Relaxed structures from a DFT study of interstitial B at the coincidence interface of B20 CoSi(001) with O-terminated α-quartz SiO2(0001)

They can include metastable forms and reference structures, such as a clean host or a free molecule. Learned potentials proposed many of the starting structures, and made any amorphous part.

A periodic cell (BCo81O84Si116, net moment 19.1 μB), relaxed in r2SCAN with the first 53 atoms held:
282
Lattice="8.7644 0 0 -4.3822 17.5288 0 0.4487 0.4788 22.386" pbc="T T T"
Si 4.961 2.106 0.055
Si 5.24 7.024 0.192
Co 1.742 8.999 0.379
Si 0.798 11.449 0.407
Si 0.875 2.585 0.453
Si -3.545 15.672 0.505
Si 0.904 15.664 0.513
Co 1.72 0.313 0.612
Co 6.08 4.742 0.554
Co 1.71 4.808 0.555
Si 0.775 6.864 0.585
Co 6.117 9.206 0.722
Co 1.696 13.531 0.729
Co 6.09 0.322 0.773
Co -2.66 13.545 0.801
Si -0.496 4.602 1.247
Si 8.269 0.207 1.279
Si -0.508 8.976 1.32
Si 3.877 13.313 1.329
Si 3.868 0.141 1.441
Co 3.057 2.437 1.383
Si 3.843 4.599 1.356
Co -1.408 6.84 1.446
Co 3.075 6.915 1.446
Si 3.875 9.056 1.356
Co -1.292 11.284 1.366
Si -0.504 13.457 1.439
Co 7.423 2.461 1.516
Co 2.893 11.208 1.535
Co -1.381 15.606 1.588
Co 3.031 15.618 1.562
Si 5.923 9.866 20.24
Si 1.779 1.91 20.289
Si 1.935 6.838 20.293
Si 1.665 12.05 20.29
Si -2.712 14.77 20.303
Si 1.408 17.558 20.334
Si 5.902 5.007 20.362
O 5.599 11.293 20.96
O 2.257 5.487 21.055
O 2.32 0.68 21.152
O 5.605 1.396 21.216
O 0.958 2.953 21.24
O -2.026 13.551 21.185
O 5.63 6.295 21.336
O 5.339 15.816 21.296
O 1.158 16.252 21.252
O 1.503 8 21.426
O 6.083 8.739 21.401
O 1.635 10.843 21.438
O 1.351 13.187 21.415
O 6.093 3.86 21.544
Si -2.283 12.115 22.076
Co 0.812 1.56 2.696
Co 5.185 1.578 2.748
Si 1.698 3.8 2.684
Si 6.041 3.776 2.69
Co 0.808 5.938 2.726
Co 5.169 5.918 2.7
Si 6.026 8.15 2.742
Si 1.686 8.175 2.705
Co 0.768 10.276 2.67
Co 5.173 10.334 2.794
Si -2.737 12.515 2.777
Si 1.657 12.562 2.798
Co 5.145 14.698 2.801
Si -2.723 16.945 2.782
Si 1.69 16.937 2.815
Co 0.788 14.715 2.854
Si -1.341 5.952 3.53
Si 3.044 5.973 3.544
Si -1.369 10.354 3.538
Si 3.036 1.592 3.556
Si 7.437 1.59 3.582
Co -0.415 3.722 3.611
Co 3.933 3.709 3.617
Co -0.443 8.11 3.636
Co 3.927 8.107 3.645
Si 3.033 10.348 3.587
Si -1.361 14.735 3.647
Si 3.035 14.742 3.637
Co -0.452 12.47 3.674
Co 3.907 12.484 3.714
Co -0.442 16.88 3.71
Co 3.943 16.888 3.687
Co 1.722 0.282 4.929
Co 6.112 0.281 4.942
Co 1.731 4.643 4.865
Co 6.11 4.637 4.859
Si 0.857 6.776 4.944
Si 5.237 6.766 4.934
Co 6.093 9.019 4.897
Co 1.714 9.055 4.89
Co -2.673 13.419 4.943
Si 0.855 2.406 4.958
Si 5.236 2.404 4.969
Si 0.831 11.167 4.989
Si 5.24 11.173 4.997
Co 1.726 13.403 4.962
Si -3.549 15.563 5.024
Si 0.85 15.575 5.063
Si -0.509 4.604 5.735
Si 3.861 4.598 5.735
Si 3.851 0.225 5.846
Si 8.229 0.218 5.845
Co 2.995 2.439 5.813
Co 7.38 2.462 5.828
Co -1.386 6.829 5.772
Co 2.983 6.835 5.801
Si -0.545 8.988 5.767
Si 3.85 8.962 5.785
Co -1.393 11.218 5.848
Si -0.514 13.365 5.816
Si 3.854 13.381 5.841
Co 2.94 11.241 5.872
Co -1.404 15.649 5.863
Co 2.971 15.635 5.883
Co 0.768 1.549 7.107
Co 5.17 1.534 7.119
Si 1.677 3.745 7.118
Si 6.081 3.762 7.146
Co 0.823 5.899 7.087
Co 5.186 5.91 7.06
Si 6.047 8.137 7.117
Co 0.816 10.24 7.093
Co 5.13 10.284 7.11
Si 1.689 8.122 7.168
Si -2.737 12.532 7.199
Co 0.804 14.692 7.186
Co 5.142 14.714 7.173
Si -2.744 16.93 7.242
Si 1.647 12.494 7.396
Si 1.662 16.977 7.353
Si -1.398 14.644 7.84
Co 3.916 3.746 7.917
Co -0.422 3.758 7.945
Si 3.036 5.952 7.941
Si 7.464 5.995 7.933
Si 3.081 1.589 8.011
Si 7.38 1.558 8.002
Co -0.454 8.098 7.952
Si 2.99 10.293 7.971
Si -1.264 10.402 8.035
Co 3.908 12.468 8.01
Co -0.548 12.561 8.031
Si 2.968 14.715 7.97
Co 3.895 8.069 8.066
Co 3.884 16.95 8.127
Co -0.497 16.809 8.262
B 5.25 2.837 9.25
Co 6.155 4.708 9.192
Co 6.123 9.053 9.181
Co 1.7 0.413 9.268
Co 1.711 4.62 9.285
Si 5.304 6.801 9.34
Co 1.736 8.928 9.387
Co -2.736 13.39 9.359
Si 0.812 6.792 9.454
Co 0.66 11.137 9.522
Si 5.226 11.123 9.467
Co 1.779 16.041 9.481
Si 0.749 2.44 9.588
Co 1.942 13.406 9.581
Co 5.399 0.891 9.665
Si -2.571 15.732 9.652
Co -0.265 14.543 9.793
Co 7.201 2.64 9.934
Si 4.044 4.704 9.944
Co 4.066 15.082 9.86
Si -0.523 9.09 10.027
Co 2.952 11.082 10.016
Co 3.273 2.523 10.071
Co -1.331 6.967 10.138
Si 7.64 0.235 10.233
Si -0.52 4.673 10.21
Co 2.971 6.683 10.235
Si 4.009 9.043 10.165
Si -1.031 12.394 10.414
Si -0.872 17.675 10.546
Si 4.062 12.938 10.599
Si 1.675 14.795 11.323
Si 1.892 5.109 11.438
Si 5.769 2.088 11.495
Si 1.622 10.036 11.465
O 4.028 8.058 11.581
O 3.84 17.646 11.801
O 0.216 4.953 11.923
O 7.111 6.775 12.01
O -1.302 12.096 12.021
O 4.342 2.757 12.062
O 0.179 14.926 12.056
O -1.145 17.123 12.094
O 4.306 12.794 12.229
O 0.172 9.969 12.284
O 2.605 14.759 12.666
O 2.551 4.505 12.795
O 2.522 9.716 12.815
O 6.536 1.804 12.92
Si -0.686 5.984 12.96
Si 3.637 8.589 13.093
Si -0.559 11.16 13.114
Si -0.453 16.034 13.083
Si 7.915 0.954 13.159
Si 3.675 3.489 13.361
Si 3.674 13.759 13.355
O 0.38 1.916 13.605
O 0.466 6.855 13.684
O 4.902 9.251 13.806
O 0.509 12.072 13.907
O 0.667 16.808 13.934
O 7.366 5.008 14.031
O 3.027 7.4 13.999
O 4.817 14.676 13.985
O 4.787 4.321 14.146
O -1.535 10.413 14.131
O -1.426 15.244 14.089
O 2.938 2.373 14.248
O 3.197 17.484 14.384
O 2.98 12.848 14.485
Si 1.459 2.025 14.819
Si 1.638 7.054 14.775
Si 6.044 9.632 14.871
Si -2.659 14.637 14.935
Si 6.146 4.566 14.987
Si 1.612 12.246 15.077
Si 1.792 17.064 15.066
O 1.526 0.585 15.518
O -2.399 13.126 15.471
O 1.841 5.699 15.613
O 6.57 8.27 15.569
O 6.543 3.199 15.736
O 1.954 10.814 15.725
O 1.23 8.267 15.756
O 2.077 15.686 15.847
O 1.073 3.179 15.881
O 5.844 5.748 16.041
O 5.488 10.65 15.998
O 5.656 0.712 16.053
O 1.041 13.269 16.196
O -2.969 15.549 16.217
Si 1.478 9.585 16.646
Si 5.865 12.095 16.625
Si 1.424 4.548 16.669
Si 6.104 7.198 16.691
Si -3.013 17.072 16.733
Si 6 2.109 16.805
Si 1.468 14.656 16.926
O 4.712 7.701 17.337
O 4.51 12.617 17.329
O 0.096 9.995 17.371
O 4.682 2.7 17.516
O 0.083 4.971 17.467
O 4.342 17.265 17.502
O 0.155 15.323 17.567
O 2.682 4.394 17.667
O 2.628 9.305 17.735
O -1.7 11.928 17.708
O -1.719 17.271 17.671
O 7.263 7.071 17.811
O 7.176 1.871 17.88
O 2.608 14.347 18.031
Si 3.813 8.471 18.431
Si -0.634 10.954 18.439
Si 3.778 3.58 18.53
Si -0.673 16.364 18.493
Si 8.16 0.802 18.591
Si -0.536 5.997 18.553
Si 3.779 13.366 18.556
O 0.696 1.552 19.138
O 0.347 17.44 19.13
O 4.735 9.532 19.229
O 0.466 11.85 19.227
O 4.751 4.631 19.318
O 0.665 6.778 19.273
O 4.909 14.189 19.337
O 3.204 7.41 19.465
O -1.425 10.004 19.483
O 3.06 12.265 19.522
O -1.494 15.439 19.516
O 3.047 2.634 19.582
O 7.314 5.18 19.615
O 2.915 17.569 19.729

A periodic cell (BCo81O84Si116, net moment 19.8 μB), relaxed in r2SCAN with the first 53 atoms held:
282
Lattice="8.7644 0 0 -4.3822 17.5288 0 0.4487 0.4788 22.386" pbc="T T T"
Si 4.961 2.106 0.055
Si 5.24 7.024 0.192
Co 1.742 8.999 0.379
Si 0.798 11.449 0.407
Si 0.875 2.585 0.453
Si -3.545 15.672 0.505
Si 0.904 15.664 0.513
Co 1.72 0.313 0.612
Co 6.08 4.742 0.554
Co 1.71 4.808 0.555
Si 0.775 6.864 0.585
Co 6.117 9.206 0.722
Co 1.696 13.531 0.729
Co 6.09 0.322 0.773
Co -2.66 13.545 0.801
Si -0.496 4.602 1.247
Si 8.269 0.207 1.279
Si -0.508 8.976 1.32
Si 3.877 13.313 1.329
Si 3.868 0.141 1.441
Co 3.057 2.437 1.383
Si 3.843 4.599 1.356
Co -1.408 6.84 1.446
Co 3.075 6.915 1.446
Si 3.875 9.056 1.356
Co -1.292 11.284 1.366
Si -0.504 13.457 1.439
Co 7.423 2.461 1.516
Co 2.893 11.208 1.535
Co -1.381 15.606 1.588
Co 3.031 15.618 1.562
Si 5.923 9.866 20.24
Si 1.779 1.91 20.289
Si 1.935 6.838 20.293
Si 1.665 12.05 20.29
Si -2.712 14.77 20.303
Si 1.408 17.558 20.334
Si 5.902 5.007 20.362
O 5.599 11.293 20.96
O 2.257 5.487 21.055
O 2.32 0.68 21.152
O 5.605 1.396 21.216
O 0.958 2.953 21.24
O -2.026 13.551 21.185
O 5.63 6.295 21.336
O 5.339 15.816 21.296
O 1.158 16.252 21.252
O 1.503 8 21.426
O 6.083 8.739 21.401
O 1.635 10.843 21.438
O 1.351 13.187 21.415
O 6.093 3.86 21.544
Si -2.283 12.115 22.076
Co 0.81 1.558 2.697
Si 1.699 3.803 2.69
Si 6.033 3.775 2.687
Co 0.805 5.933 2.728
Co 5.165 5.915 2.715
Si 6.022 8.146 2.748
Si 1.682 8.171 2.71
Co 0.768 10.275 2.671
Co 5.182 1.575 2.754
Co 5.17 10.329 2.797
Si -2.738 12.506 2.774
Si 1.658 12.557 2.793
Co 0.79 14.71 2.845
Co 5.155 14.7 2.796
Si -2.716 16.947 2.775
Si 1.683 16.931 2.804
Si -1.346 5.955 3.537
Si -1.37 10.342 3.541
Si 3.039 1.595 3.557
Si 7.43 1.599 3.575
Co -0.421 3.724 3.618
Co 3.928 3.71 3.624
Si 3.036 5.97 3.554
Co -0.445 8.106 3.637
Co 3.92 8.103 3.649
Si 3.026 10.342 3.59
Si -1.352 14.724 3.642
Si 3.044 14.729 3.612
Co -0.439 12.462 3.676
Co 3.904 12.475 3.714
Co -0.443 16.874 3.708
Co 3.948 16.883 3.694
Co 1.735 0.292 4.919
Co 6.118 0.267 4.921
Co 1.729 4.638 4.885
Co 6.105 4.63 4.863
Si 5.219 6.757 4.949
Co 1.708 9.048 4.902
Co 6.072 9.013 4.909
Co -2.653 13.402 4.938
Si 0.862 2.416 4.961
Si 5.227 2.402 4.97
Si 0.843 6.767 4.954
Si 0.836 11.159 4.997
Si 5.233 11.163 5
Co 1.744 13.421 4.957
Si -3.51 15.56 4.998
Si 0.847 15.559 5.049
Si -0.522 4.601 5.75
Si 8.248 0.258 5.797
Co 2.991 2.422 5.848
Co 7.37 2.475 5.791
Si 3.852 4.57 5.765
Co -1.405 6.817 5.792
Co 2.973 6.82 5.819
Si -0.56 8.972 5.771
Si 3.837 8.955 5.792
Co -1.397 11.195 5.846
Si -0.494 13.339 5.824
Si 3.871 13.374 5.835
Co 2.973 15.649 5.844
Si 3.846 0.211 5.85
Co 2.934 11.255 5.892
Co -1.377 15.623 5.861
Co 0.805 1.54 7.106
Co 5.166 1.507 7.094
Si 1.675 3.742 7.141
Co 0.802 5.893 7.103
Co 5.157 5.878 7.083
Si 6.009 8.118 7.123
Co 0.812 10.226 7.085
Co 5.104 10.29 7.13
Co 5.197 14.707 7.122
Si 6.06 3.713 7.206
Si 1.656 8.106 7.178
Si -2.716 12.519 7.183
Co 0.88 14.649 7.187
Si -2.693 16.923 7.241
Si 1.633 16.944 7.325
Si 1.69 12.468 7.572
Si -1.322 14.615 7.844
Si 7.361 1.558 7.924
Si 7.419 5.964 7.947
Si 3.085 14.843 7.928
Co 3.905 3.7 7.978
Co -0.443 3.774 7.96
Si 3.003 5.929 7.954
Co -0.499 8.081 7.978
Si -1.317 10.345 8.017
Si 2.966 10.275 7.979
Co -0.525 12.522 8.021
Co 3.948 12.506 8.017
Co 3.922 16.993 7.985
Si 3.122 1.56 8.085
Co 3.849 8.055 8.056
Co -0.529 16.797 8.262
Co 6.016 9.026 9.186
Co 1.638 0.356 9.307
Co 1.68 4.612 9.304
Co 6.13 4.683 9.257
Co -2.706 13.389 9.342
Si 5.246 6.787 9.357
Co 1.736 8.894 9.422
Si 0.684 2.404 9.508
Si 0.774 6.793 9.48
Co 0.367 10.802 9.512
Si 5.14 11.111 9.469
Co 1.928 16.223 9.532
Co 5.51 0.85 9.636
Co 2.229 13.719 9.578
Si -2.243 15.693 9.746
Co 7.188 2.642 9.845
B 0.79 12.577 9.839
Co 4.317 15.378 9.799
Si 3.997 4.71 9.941
Co -0.258 14.34 9.872
Co 2.772 11.238 9.956
Si -0.685 8.966 10.104
Si 7.91 0.329 10.219
Co 2.987 2.494 10.245
Si -0.523 4.693 10.211
Co 2.934 6.681 10.236
Co -1.396 6.901 10.155
Si 3.913 9.057 10.16
Si -1.184 12.239 10.463
Si 4.125 13.081 10.528
Si -0.819 17.719 10.538
Si 1.746 14.948 11.33
Si 5.763 2.212 11.436
Si 1.554 10 11.433
Si 1.873 5.12 11.452
O 4.025 8.111 11.589
O 3.9 17.751 11.847
O 0.196 4.929 11.936
O 4.304 2.857 11.985
O 7.038 6.697 12.039
O 0.226 14.93 12.023
O -1.411 11.976 12.08
O -1.098 17.127 12.082
O 4.304 12.884 12.157
O 0.184 9.921 12.373
O 2.57 9.841 12.739
O 2.646 14.867 12.687
O 2.54 4.568 12.834
O 6.509 1.895 12.867
Si -0.711 5.956 12.976
Si 3.626 8.672 13.085
Si -0.434 16.018 13.065
Si 7.883 1.053 13.175
Si -0.577 11.112 13.167
Si 3.665 3.528 13.348
Si 3.676 13.799 13.329
O 0.337 2.017 13.648
O 0.441 6.854 13.675
O 4.891 9.305 13.826
O 0.474 12.09 13.906
O 0.661 16.788 13.95
O 2.975 7.497 13.981
O 4.826 14.667 14.006
O -1.414 15.2 14.039
O 4.8 4.31 14.143
O 7.385 4.987 14.079
O 2.932 2.374 14.189
O -1.502 10.373 14.232
O 2.961 12.846 14.408
O 3.15 17.579 14.391
Si 1.463 2.065 14.818
Si 1.606 7.1 14.764
Si 6.029 9.622 14.917
Si -2.635 14.628 14.93
Si 6.147 4.544 15.008
Si 1.606 12.264 15.049
Si 1.777 17.082 15.078
O 1.521 0.618 15.509
O -2.389 13.121 15.483
O 1.851 5.762 15.622
O 6.524 8.233 15.576
O 6.535 3.166 15.738
O 1.173 8.309 15.738
O 1.953 10.839 15.713
O 1.135 3.223 15.889
O 2.113 15.713 15.857
O 5.482 10.643 16.046
O 5.603 0.702 16.078
O 5.828 5.71 16.074
O 1.064 13.3 16.17
O -2.919 15.574 16.193
Si 1.466 9.613 16.636
Si 5.859 12.102 16.642
Si 1.444 4.6 16.673
Si 6.078 7.169 16.71
Si -3 17.093 16.719
Si 5.979 2.096 16.819
Si 1.479 14.678 16.92
O 4.689 7.68 17.348
O 4.497 12.642 17.318
O 0.09 10.031 17.368
O 4.669 2.714 17.52
O 0.087 4.991 17.459
O 0.156 15.342 17.547
O 4.353 17.266 17.492
O 2.695 4.45 17.68
O 2.621 9.306 17.715
O -1.716 11.95 17.738
O -1.712 17.296 17.666
O 7.244 7.068 17.825
O 7.163 1.852 17.884
O 2.598 14.36 18.044
Si 3.802 8.479 18.429
Si -0.642 10.971 18.449
Si 3.771 3.6 18.534
Si -0.675 16.373 18.484
Si 8.161 0.791 18.59
Si -0.54 6 18.558
Si 3.771 13.375 18.558
O 0.692 1.548 19.141
O 0.345 17.442 19.132
O 4.736 9.536 19.222
O 0.459 11.862 19.235
O 4.75 4.64 19.322
O 0.66 6.782 19.277
O 4.904 14.188 19.343
O 3.196 7.426 19.469
O -1.424 10.004 19.485
O 3.057 12.263 19.515
O -1.503 15.44 19.499
O 3.034 2.647 19.574
O 7.316 5.17 19.615
O 2.915 17.557 19.726

A periodic cell (BCo81O84Si116, net moment 18.6 μB), relaxed in r2SCAN with the first 53 atoms held:
282
Lattice="8.7644 0 0 -4.3822 17.5288 0 0.4487 0.4788 22.386" pbc="T T T"
Si 4.961 2.106 0.055
Si 5.24 7.024 0.192
Co 1.742 8.999 0.379
Si 0.798 11.449 0.407
Si 0.875 2.585 0.453
Si -3.545 15.672 0.505
Si 0.904 15.664 0.513
Co 1.72 0.313 0.612
Co 6.08 4.742 0.554
Co 1.71 4.808 0.555
Si 0.775 6.864 0.585
Co 6.117 9.206 0.722
Co 1.696 13.531 0.729
Co 6.09 0.322 0.773
Co -2.66 13.545 0.801
Si -0.496 4.602 1.247
Si 8.269 0.207 1.279
Si -0.508 8.976 1.32
Si 3.877 13.313 1.329
Si 3.868 0.141 1.441
Co 3.057 2.437 1.383
Si 3.843 4.599 1.356
Co -1.408 6.84 1.446
Co 3.075 6.915 1.446
Si 3.875 9.056 1.356
Co -1.292 11.284 1.366
Si -0.504 13.457 1.439
Co 7.423 2.461 1.516
Co 2.893 11.208 1.535
Co -1.381 15.606 1.588
Co 3.031 15.618 1.562
Si 5.923 9.866 20.24
Si 1.779 1.91 20.289
Si 1.935 6.838 20.293
Si 1.665 12.05 20.29
Si -2.712 14.77 20.303
Si 1.408 17.558 20.334
Si 5.902 5.007 20.362
O 5.599 11.293 20.96
O 2.257 5.487 21.055
O 2.32 0.68 21.152
O 5.605 1.396 21.216
O 0.958 2.953 21.24
O -2.026 13.551 21.185
O 5.63 6.295 21.336
O 5.339 15.816 21.296
O 1.158 16.252 21.252
O 1.503 8 21.426
O 6.083 8.739 21.401
O 1.635 10.843 21.438
O 1.351 13.187 21.415
O 6.093 3.86 21.544
Si -2.283 12.115 22.076
Co 0.816 1.561 2.695
Co 5.183 1.579 2.747
Si 1.7 3.798 2.687
Si 6.04 3.776 2.69
Co 0.811 5.933 2.728
Co 5.172 5.918 2.703
Si 6.028 8.148 2.743
Si 1.687 8.171 2.706
Co 0.77 10.273 2.67
Co 5.176 10.33 2.793
Si -2.735 12.511 2.775
Si 1.658 12.56 2.797
Co 5.145 14.696 2.801
Si -2.722 16.946 2.784
Si 1.687 16.934 2.81
Co 0.79 14.712 2.853
Si -1.338 5.95 3.533
Si 3.046 5.968 3.547
Si -1.366 10.348 3.536
Si 3.033 1.589 3.562
Si 7.44 1.587 3.574
Co -0.411 3.723 3.613
Co 3.928 3.709 3.619
Co -0.439 8.105 3.637
Co 3.93 8.102 3.647
Si 3.036 10.344 3.585
Si -1.361 14.728 3.641
Si 3.034 14.739 3.635
Co -0.451 12.464 3.67
Co 3.912 12.482 3.711
Co -0.443 16.877 3.704
Co 3.94 16.883 3.685
Co 1.712 0.284 4.942
Co 6.116 0.276 4.934
Si 5.234 2.408 4.949
Co 1.736 4.635 4.878
Co 6.115 4.633 4.865
Si 0.861 6.771 4.947
Si 5.244 6.762 4.936
Co 1.72 9.049 4.89
Co 6.097 9.014 4.899
Co -2.674 13.414 4.941
Si 0.857 2.404 4.97
Si 0.835 11.161 4.984
Si 5.244 11.167 4.994
Co 1.727 13.397 4.959
Si -3.553 15.559 5.023
Si 0.851 15.568 5.06
Si -0.503 4.606 5.744
Si 3.83 0.202 5.836
Si 8.229 0.216 5.832
Co 2.99 2.434 5.847
Co 7.388 2.473 5.802
Si 3.864 4.591 5.752
Co -1.38 6.821 5.785
Co 2.993 6.832 5.801
Si -0.54 8.981 5.766
Si 3.858 8.96 5.784
Co -1.388 11.213 5.846
Si -0.508 13.358 5.809
Si 3.859 13.38 5.836
Co -1.403 15.621 5.843
Co 2.946 11.237 5.867
Co 2.973 15.636 5.886
Co 5.141 1.508 7.058
Si 6.062 3.77 7.147
Co 0.833 5.9 7.094
Co 5.202 5.907 7.077
Si 6.057 8.134 7.12
Co 0.823 10.234 7.088
Co 5.138 10.279 7.109
Co 0.726 1.522 7.155
Si 1.691 3.741 7.153
Si 1.699 8.12 7.17
Si -2.735 12.526 7.19
Co 0.809 14.682 7.192
Co 5.14 14.719 7.185
Si -2.708 16.92 7.222
Si 1.653 12.485 7.388
Si 1.646 16.946 7.356
Si -1.396 14.634 7.825
Si 7.2 1.643 7.902
Co 3.939 3.758 7.935
Si 3.057 5.959 7.937
Co -0.41 3.769 7.96
Si 7.469 5.981 7.957
Co -0.447 8.092 7.958
Si 2.999 10.291 7.967
Si -1.259 10.392 8.024
Co 3.914 12.465 8.004
Co -0.538 12.555 8.03
Si 2.964 14.682 7.962
Si 3.167 1.623 8.084
Co 3.91 8.069 8.065
Co 3.908 16.972 8.172
Co -0.514 16.8 8.276
B 8.683 1.107 9.166
Co 6.201 4.666 9.227
Co 6.133 9.05 9.18
Co 1.747 0.416 9.253
Co 1.752 4.679 9.296
Si 5.331 6.79 9.351
Co 1.749 8.934 9.386
Co -2.727 13.374 9.352
Si 0.826 6.817 9.469
Co 0.664 11.127 9.519
Si 5.234 11.116 9.462
Co 1.737 15.978 9.469
Co 5.437 0.912 9.61
Co 1.946 13.376 9.593
Si -2.535 15.717 9.65
Co -0.27 14.509 9.777
Co 4.09 15.057 9.838
Co 7.484 2.499 9.943
Si 1.019 2.615 9.864
Si 4.078 4.728 9.933
Si -0.517 9.101 10.03
Co 2.963 11.078 10.015
Co 3.22 2.568 10.162
Si -0.494 4.697 10.213
Co 2.998 6.718 10.241
Co -1.319 6.978 10.155
Si 4.023 9.046 10.163
Si -1.041 12.348 10.41
Si 3.043 17.505 10.398
Si -0.81 17.71 10.539
Si 4.073 12.919 10.603
Si 1.641 14.759 11.325
Si 5.781 2.229 11.381
Si 1.913 5.194 11.462
Si 1.639 10.047 11.467
O 4.048 8.069 11.584
O 0.232 4.99 11.93
O 3.73 17.559 11.905
O 4.345 2.845 12.011
O 7.115 6.801 12.029
O -1.308 12.074 12.021
O 0.166 14.899 12.091
O -1.1 17.135 12.07
O 4.34 12.819 12.232
O 0.192 9.967 12.291
O 2.607 14.759 12.643
O 6.555 1.927 12.816
O 2.561 4.566 12.813
O 2.541 9.729 12.817
Si -0.681 6.004 12.972
Si 3.652 8.6 13.095
Si -0.55 11.152 13.117
Si -0.453 16.04 13.085
Si 7.862 1.013 13.177
Si 3.679 3.527 13.344
Si 3.677 13.772 13.349
O 0.381 1.927 13.575
O 0.473 6.87 13.699
O 4.919 9.259 13.807
O 0.511 12.079 13.905
O 0.657 16.822 13.945
O 7.376 5.012 14.035
O 3.038 7.414 14.002
O 4.794 14.707 13.999
O 4.794 4.329 14.149
O -1.512 10.404 14.145
O -1.452 15.279 14.085
O 2.937 2.381 14.19
O 2.981 12.854 14.47
O 3.124 17.632 14.458
Si 1.465 2.04 14.788
Si 1.65 7.075 14.782
Si 6.055 9.635 14.878
Si -2.674 14.66 14.938
Si 6.155 4.565 14.989
Si 1.614 12.262 15.073
Si 1.744 17.104 15.105
O 1.534 0.607 15.505
O -2.408 13.147 15.468
O 1.855 5.728 15.629
O 6.57 8.271 15.578
O 6.536 3.184 15.724
O 1.958 10.84 15.738
O 1.092 3.204 15.846
O 1.237 8.293 15.751
O 2.078 15.723 15.86
O 5.855 5.742 16.049
O 5.496 10.662 15.995
O 5.568 0.721 16.104
O 1.044 13.298 16.18
O -2.973 15.571 16.223
Si 1.482 9.604 16.65
Si 5.865 12.109 16.622
Si 1.42 4.563 16.663
Si 6.102 7.197 16.698
Si -3.013 17.099 16.727
Si 5.976 2.122 16.817
Si 1.468 14.676 16.925
O 4.705 7.698 17.336
O 4.507 12.625 17.326
O 0.067 4.975 17.448
O 0.095 10.006 17.371
O 4.672 2.744 17.52
O 4.339 17.293 17.487
O 0.149 15.336 17.563
O 2.657 4.407 17.685
O 2.63 9.315 17.738
O -1.698 11.943 17.705
O -1.723 17.291 17.672
O 7.256 7.076 17.823
O 7.16 1.88 17.883
O 2.606 14.355 18.029
Si 3.811 8.473 18.43
Si -0.637 10.964 18.439
Si 3.763 3.602 18.542
Si -0.68 16.376 18.491
Si 8.153 0.815 18.588
Si -0.54 5.995 18.55
Si 3.776 13.371 18.554
O 0.692 1.562 19.137
O 0.343 17.445 19.133
O 4.737 9.531 19.227
O 0.463 11.856 19.229
O 4.738 4.651 19.327
O 0.666 6.769 19.27
O 4.907 14.19 19.338
O 3.2 7.414 19.463
O -1.428 10.01 19.479
O 3.057 12.268 19.517
O -1.501 15.444 19.51
O 3.047 2.639 19.588
O 7.312 5.17 19.609
O 2.913 17.571 19.723
